Relaxed point defects in BaWS4 (I41/a)

Each is one defect in a periodic cell, named by the atoms that it adds and removes. Nearby atoms may have rearranged, and its site needn't be the most stable one. Unless it was free, the lattice is the bulk crystal's, which may come from another functional.

One W vacancy (Ba10S40W9), relaxed in r2SCAN:
59
Lattice="9.7807 3.2602 -8.145 6.5205 13.041 -16.2901 -13.041 6.5205 16.2901" pbc="T T T"
Ba 13.13 11.96 -18.321
W 9.786 14.413 -18.227
S 11.74 14.957 -17.315
S 8.352 13.807 -16.7
S 8.553 17.215 -16.024
W 9.776 11.017 -14.384
Ba 6.579 15.146 -14.419
S 10.026 9.151 -13.19
S 8.812 12.545 -13.219
S 5.691 12.99 -11.511
S 7.132 15.969 -11.395
S 5.589 19.143 -11.315
S 6.815 9.562 -11.233
W 6.565 11.496 -10.194
Ba 3.145 14.613 -10.207
S 8.631 5.794 -9.47
S 5.084 16.766 -8.668
S 5.153 11.143 -8.578
S 5.244 7.746 -7.743
S 2.126 15.129 -7.07
S 1.989 8.439 -6.96
S 2.07 21.883 -6.97
W 0.173 14.418 -6.261
Ba 3.315 18.177 -6.254
Ba 3.374 5.362 -6.133
W 6.619 8.06 -6.089
Ba 3.384 11.337 -5.896
S 0.46 12.509 -5.158
S 0.438 19.17 -5.168
S -0.754 15.863 -4.963
S 5.659 2.952 -4.835
S -2.951 19.097 -3.156
S 2.424 2.969 -3.112
S 2.237 9.568 -3.144
S 3.596 6.244 -2.995
W 3.292 8.142 -1.877
Ba 0.18 12.244 -1.901
W -3.245 14.373 -1.95
Ba 0.023 5.657 -1.838
S -1.241 8.872 -1.268
S -1.371 15.149 -1.036
S 1.998 7.592 -0.207
S -4.581 16.985 0.254
S -1.21 5.543 1.33
S -0.775 12.077 1.299
S -3.778 10.737 1.588
Ba -0.114 8.969 1.843
S -2.661 12.304 2.176
S -3.241 9.027 2.658
S -2.895 2.808 2.998
S -4.139 6.094 3.509
S -7.346 12.908 4.78
S -6.063 9.569 5.087
Ba -3.118 8.452 5.911
W -6.342 11.513 6.114
S -4.571 5.644 7.042
S -7.648 11.055 7.797
S -7.707 7.673 8.452
W -6.366 8.092 10.114
